Relaxed structures: P63/mcm Hf5Al3N(10-10) on F-43m BeTe(110)

1 cell of Hf5Al3N(10-10) on 2 of BeTe(110), with [0001] along [001]; the film is strained by +0.3% and −0.6% in the plane and +0.2% along its normal. The learned potential PET-MAD placed the film on the substrate, for up to three pairs of terminations. DFT then relaxed up to 6 Å on each side of the interface, with the rest of the substrate held and the rest of the film rigid, and the same atoms of each slab alone.

The interface (12 Al, 20 Be, 20 Hf, 4 N and 20 Te atoms), relaxed in r2SCAN+rVV10:
76
Lattice="0 5.6448 0 -7.983 0 0 0 0 46.08" pbc="T T F"
Te -7.978 1.301 6.776
Te -3.986 1.301 6.776
Be -5.982 2.413 7.417
Be -1.99 2.413 7.417
Be -7.981 0.013 8.858
Be -3.989 0.013 8.858
Te -5.985 4.237 8.94
Te -1.993 4.237 8.94
Te -7.981 1.399 10.905
Te -3.989 1.399 10.905
Be -5.985 2.812 10.931
Be -1.994 2.812 10.931
Be -3.991 0 12.901
Be 0 0 12.901
Te -5.987 4.234 12.901
Te -1.996 4.234 12.901
Te -3.991 1.411 14.897
Te 0 1.411 14.897
Be -5.987 2.822 14.897
Be -1.996 2.822 14.897
Be -3.991 0 16.893
Be 0 0 16.893
Te -5.987 4.234 16.893
Te -1.996 4.234 16.893
Te -3.991 1.411 18.888
Te 0 1.411 18.888
Be -5.987 2.822 18.888
Be -1.996 2.822 18.888
Be -4.005 0.091 20.934
Te -5.994 4.289 20.891
Te -2.027 4.259 20.861
Be -0.029 5.63 20.854
Te -0.023 1.435 22.827
Be -5.995 2.776 22.757
Be -2.071 2.823 22.815
Te -4.039 1.45 22.952
Te -2.064 4.541 24.689
Be -7.729 0.354 24.959
Te -6.34 3.761 25.195
Be -4.191 4.774 25.852
Al -5.752 0.74 26.629
Al -2.693 3.182 26.83
Hf -0.135 2.039 27.191
Hf -0.332 4.897 27.242
Hf -3.374 0.589 28.019
Hf -5.164 3.492 28.018
Hf -6.085 0.668 29.49
Al -1.025 0.737 29.526
N -4.251 2.073 29.547
Al -7.488 3.467 29.53
N -4.26 4.893 29.546
Hf -2.429 3.524 29.571
Hf -3.354 0.702 31.114
Hf -5.168 3.502 31.115
Hf -0.275 4.915 31.789
Hf -0.266 2.093 31.903
Al -5.87 0.638 32.345
Al -2.66 3.541 32.346
Al -1.878 0.647 33.684
Al -6.651 3.549 33.682
Hf -4.269 2.092 34.125
Hf -4.262 4.915 34.238
Hf -7.351 0.697 34.909
Hf -1.18 3.496 34.907
Hf -2.082 0.66 36.51
Al -5.026 0.788 36.494
N -0.273 2.096 36.482
Al -3.506 3.392 36.493
Hf -6.453 3.529 36.509
N -0.274 4.917 36.482
Hf -7.341 0.697 38.023
Hf -1.191 3.498 38.021
Hf -4.263 4.915 38.728
Hf -4.27 2.095 38.912
Al -1.819 0.648 39.41
Al -6.712 3.56 39.412

The strained slab of P63/mcm Hf5Al3N(10-10) alone (12 Al, 20 Hf and 4 N atoms), relaxed in r2SCAN+rVV10:
36
Lattice="0 5.6448 0 -7.983 0 0 0 0 25.92" pbc="T T F"
Al -5.937 0.95 6.584
Al -2.757 3.837 6.585
Hf -0.373 2.373 7.112
Hf -0.34 5.197 7.25
Hf -3.427 0.967 7.93
Hf -5.264 3.778 7.929
Hf -6.153 0.94 9.47
Al -1.121 1.042 9.49
N -4.346 2.37 9.463
Al -7.574 3.697 9.488
Hf -2.54 3.798 9.471
N -4.347 5.192 9.461
Hf -3.444 0.967 11.055
Hf -5.25 3.768 11.054
Hf -0.357 5.191 11.739
Hf -0.348 2.369 11.852
Al -5.952 0.914 12.294
Al -2.743 3.817 12.294
Al -1.96 0.923 13.633
Al -6.733 3.825 13.631
Hf -4.351 2.368 14.074
Hf -4.344 5.191 14.187
Hf -7.433 0.973 14.858
Hf -1.262 3.772 14.856
Al -5.108 1.064 16.443
N -0.355 2.372 16.431
Al -3.588 3.668 16.443
N -0.356 5.193 16.431
Hf -2.164 0.936 16.459
Hf -6.535 3.805 16.458
Hf -7.423 0.973 17.972
Hf -1.273 3.774 17.97
Hf -4.345 5.191 18.677
Hf -4.352 2.371 18.861
Al -1.901 0.924 19.359
Al -6.795 3.836 19.361
